Relaxed surfaces of Ni3Cu7 (R-3m)

Miller indices refer to the conventional cell with roughly a = 2.5 Å, c = 61.1 Å. A slab's termination, or an adsorbate's site, needn't be the most stable one. Unless it was free, the lattice is the bulk crystal's, which may come from another functional.

A (20-25) slab (70 Cu and 30 Ni atoms, net moment 0.2 μB), relaxed in r2SCAN+rVV10 with the first 40 atoms held:
100
Lattice="2.495 0 0 -1.2475 40.9815 0 0 0 24.3776" pbc="T T F"
Cu 1.248 6.616 10.31
Cu 0 14.919 10.3
Ni 1.248 22.988 10.312
Cu 0 31.258 10.305
Ni 1.248 39.529 10.299
Ni 1.248 0.57 10.843
Cu 0 8.74 10.846
Cu 1.248 17.043 10.836
Cu 1.248 33.381 10.841
Cu 0 25.078 10.85
Ni 0 2.592 11.388
Cu 1.248 10.862 11.381
Ni 0 19.133 11.375
Cu 1.248 27.202 11.386
Cu 0 35.505 11.377
Cu 1.248 4.682 11.927
Cu 0 12.985 11.917
Ni 1.248 21.155 11.919
Cu 0 29.326 11.922
Cu 1.248 37.628 11.912
Cu 0 6.806 12.462
Cu 1.248 15.109 12.453
Ni 0 23.178 12.464
Cu 1.248 31.448 12.458
Ni 0 39.719 12.451
Ni 0 0.76 12.996
Cu 1.248 8.93 12.998
Cu 0 17.233 12.989
Cu 1.248 25.268 13.003
Cu 0 33.571 12.993
Ni 1.248 2.782 13.54
Cu 0 11.052 13.534
Ni 1.248 19.323 13.527
Cu 0 27.391 13.538
Cu 1.248 35.695 13.529
Cu 0 4.872 14.079
Cu 1.248 13.175 14.07
Ni 0 21.345 14.072
Cu 1.248 29.516 14.074
Cu 0 37.818 14.065
Cu 1.248 10.51 7.146
Ni 0 18.849 7.247
Cu 1.248 26.873 7.153
Cu 0 35.2 7.151
Ni 0 2.254 7.276
Cu 1.248 4.325 7.617
Cu 0 12.599 7.601
Cu 0 28.956 7.604
Cu 1.248 37.295 7.61
Ni 1.248 20.82 7.722
Cu 0 6.41 8.144
Cu 1.248 14.694 8.137
Cu 1.248 31.047 8.142
Ni 0 22.797 8.239
Ni 0 39.359 8.226
Cu 1.248 8.511 8.62
Cu 0 16.802 8.623
Cu 1.248 24.884 8.629
Cu 0 33.16 8.612
Ni 0 0.368 8.701
Cu 0 10.629 9.23
Cu 0 26.986 9.239
Cu 1.248 35.277 9.228
Ni 1.248 2.406 9.285
Ni 1.248 18.894 9.263
Cu 0 4.504 9.774
Cu 1.248 12.782 9.76
Ni 0 20.959 9.815
Cu 1.248 29.13 9.764
Cu 0 37.42 9.766
Cu 1.248 7 14.622
Cu 0 15.299 14.61
Ni 1.248 23.383 14.584
Cu 0 31.649 14.616
Ni 1.248 39.898 14.562
Ni 1.248 0.965 15.086
Cu 0 9.159 15.146
Cu 1.248 17.431 15.127
Cu 0 25.511 15.139
Cu 1.248 33.797 15.143
Ni 0 2.997 15.665
Ni 0 19.518 15.656
Cu 1.248 11.284 15.763
Cu 1.248 27.618 15.771
Cu 0 35.909 15.75
Cu 1.248 5.056 16.244
Cu 0 13.4 16.236
Ni 1.248 21.526 16.151
Cu 0 29.733 16.236
Cu 1.248 38.005 16.221
Ni 0 23.517 16.656
Ni 0 40.083 16.658
Cu 0 7.162 16.773
Cu 1.248 15.5 16.771
Cu 1.248 31.827 16.776
Ni 0 1.075 17.101
Cu 1.248 9.258 17.224
Cu 0 17.602 17.209
Cu 1.248 25.566 17.221
Cu 0 33.914 17.227

A (20-25) slab (70 Cu and 30 Ni atoms), relaxed in r2SCAN+rVV10 with the first 50 atoms held:
100
Lattice="2.495 0 0 -1.2475 40.9815 0 0 0 27.5995" pbc="T T F"
Ni 1.248 2.402 11.386
Cu 0 10.673 11.38
Ni 1.248 18.943 11.373
Cu 0 27.012 11.384
Cu 1.248 35.315 11.375
Cu 0 4.492 11.925
Cu 1.248 12.795 11.915
Ni 0 20.965 11.918
Cu 1.248 29.136 11.92
Cu 0 37.439 11.911
Ni 1.248 39.529 12.449
Cu 1.248 6.616 12.46
Cu 0 14.919 12.451
Ni 1.248 22.988 12.462
Cu 0 31.258 12.456
Ni 1.248 0.57 12.994
Cu 0 8.74 12.996
Cu 1.248 17.043 12.987
Cu 0 25.078 13.001
Cu 1.248 33.381 12.992
Ni 0 2.592 13.538
Cu 1.248 10.862 13.532
Ni 0 19.133 13.525
Cu 1.248 27.202 13.537
Cu 0 35.505 13.527
Cu 1.248 4.682 14.077
Cu 0 12.985 14.068
Ni 1.248 21.155 14.07
Cu 0 29.326 14.072
Cu 1.248 37.628 14.063
Cu 0 6.806 14.613
Cu 1.248 15.109 14.603
Ni 0 23.178 14.615
Cu 1.248 31.448 14.608
Ni 0 39.719 14.602
Ni 0 0.76 15.146
Cu 1.248 8.93 15.149
Cu 0 17.233 15.139
Cu 0 33.571 15.144
Cu 1.248 25.268 15.153
Ni 1.248 2.782 15.691
Cu 0 11.052 15.684
Ni 1.248 19.323 15.678
Cu 0 27.391 15.689
Cu 1.248 35.695 15.68
Cu 0 4.872 16.23
Cu 1.248 13.175 16.22
Ni 0 21.345 16.222
Cu 1.248 29.516 16.225
Cu 0 37.818 16.215
Cu 1.248 35.056 7.162
Cu 0 37.154 7.614
Cu 1.248 12.518 7.702
Cu 0 14.618 8.142
Ni 1.248 39.208 8.26
Cu 1.248 16.722 8.683
Cu 1.248 33.036 8.686
Ni 1.248 0.229 8.789
Cu 1.248 10.521 9.232
Cu 0 35.128 9.229
Ni 0 2.233 9.305
Ni 0 18.796 9.307
Cu 1.248 4.321 9.767
Cu 0 12.614 9.77
Ni 1.248 20.813 9.833
Cu 1.248 37.241 9.77
Cu 0 6.423 10.301
Cu 1.248 14.742 10.293
Cu 1.248 31.09 10.306
Ni 0 39.33 10.33
Ni 0 22.819 10.372
Cu 1.248 8.545 10.767
Cu 0 16.846 10.837
Cu 1.248 24.908 10.844
Cu 0 33.18 10.819
Ni 0 0.383 10.876
Ni 1.248 23.381 16.741
Ni 1.248 39.898 16.696
Cu 1.248 6.982 16.771
Cu 0 15.295 16.759
Cu 0 31.653 16.781
Ni 1.248 0.92 17.233
Cu 0 9.114 17.293
Cu 1.248 17.402 17.296
Cu 0 25.472 17.301
Cu 1.248 33.745 17.292
Ni 0 2.934 17.761
Cu 1.248 11.214 17.822
Ni 0 19.493 17.768
Cu 1.248 27.574 17.848
Ni 1.248 21.505 18.298
Cu 1.248 5.01 18.383
Cu 0 29.701 18.37
Ni 0 23.52 18.814
Cu 0 7.116 18.922
Cu 1.248 31.8 18.91
Cu 1.248 9.218 19.359
Cu 1.248 25.592 19.454
Cu 0 27.696 19.998
Cu 1.248 29.799 20.437

A (02-21) slab (70 Cu and 30 Ni atoms, net moment 0.2 μB), relaxed in r2SCAN+rVV10 with the first 38 atoms held:
100
Lattice="2.495 0 0 -1.2475 40.8293 0 0 0 24.8351" pbc="T T F"
Cu 0 5.993 10.418
Cu 0 12.195 10.527
Ni 0 18.366 10.636
Cu 0 24.333 10.741
Cu 0 30.536 10.851
Cu 0 36.74 10.96
Ni 1.248 1.877 11.065
Cu 1.248 8.049 11.174
Cu 1.248 14.251 11.284
Ni 1.248 20.319 11.391
Cu 1.248 26.388 11.498
Cu 1.248 32.59 11.607
Ni 1.248 38.761 11.716
Cu 0 3.899 11.822
Cu 0 10.103 11.931
Cu 0 16.306 12.04
Ni 0 22.273 12.146
Cu 0 28.444 12.255
Cu 0 34.646 12.364
Ni 0 40.715 12.471
Cu 1.248 5.954 12.578
Cu 1.248 12.157 12.688
Ni 1.248 18.328 12.796
Cu 1.248 24.295 12.902
Cu 1.248 30.498 13.011
Cu 1.248 36.701 13.121
Ni 0 1.839 13.226
Cu 0 8.01 13.335
Cu 0 14.212 13.444
Ni 0 20.281 13.551
Cu 0 26.35 13.658
Cu 0 32.552 13.768
Ni 0 38.723 13.877
Cu 1.248 3.861 13.982
Cu 1.248 10.064 14.091
Cu 1.248 16.268 14.201
Ni 1.248 22.235 14.306
Cu 1.248 28.406 14.415
Ni 1.248 20.433 7.27
Cu 1.248 26.491 7.253
Cu 1.248 32.688 7.36
Cu 0 3.962 7.59
Ni 1.248 38.921 7.576
Cu 0 10.193 7.686
Cu 0 16.419 7.791
Ni 0 22.343 7.916
Cu 0 28.518 7.908
Cu 0 34.718 8.024
Cu 1.248 6.009 8.238
Ni 0 40.824 8.257
Cu 1.248 12.224 8.355
Ni 1.248 18.39 8.518
Cu 1.248 24.375 8.519
Cu 1.248 30.549 8.613
Cu 1.248 36.748 8.739
Ni 0 1.915 8.947
Cu 0 8.049 8.937
Cu 0 14.265 9.046
Ni 0 20.346 9.295
Cu 0 26.405 9.341
Cu 0 32.592 9.445
Ni 0 38.761 9.592
Cu 1.248 3.935 9.679
Cu 1.248 10.099 9.769
Cu 1.248 16.304 9.885
Ni 1.248 22.33 10.022
Cu 1.248 28.491 10.078
Cu 1.248 34.684 10.192
Ni 1.248 40.751 10.357
Cu 1.248 34.586 14.539
Ni 1.248 40.679 14.585
Cu 0 5.916 14.751
Cu 0 12.114 14.865
Ni 0 18.284 14.922
Cu 0 24.299 15.054
Cu 0 30.499 15.173
Cu 0 36.655 15.261
Ni 1.248 1.84 15.35
Cu 1.248 8.009 15.497
Cu 1.248 14.205 15.603
Ni 1.248 20.253 15.694
Cu 1.248 26.331 15.897
Cu 1.248 32.543 16.012
Ni 1.248 38.68 15.993
Cu 0 3.852 16.203
Cu 0 10.053 16.328
Cu 0 16.232 16.434
Ni 0 22.169 16.382
Cu 0 28.371 16.586
Cu 0 34.584 16.714
Ni 0 40.601 16.683
Cu 1.248 5.883 16.92
Ni 1.248 18.268 16.944
Cu 1.248 12.086 17.034
Cu 1.248 24.156 17.134
Cu 1.248 30.399 17.258
Ni 0 1.675 17.365
Cu 1.248 36.633 17.35
Cu 0 7.914 17.581
Cu 0 14.113 17.691
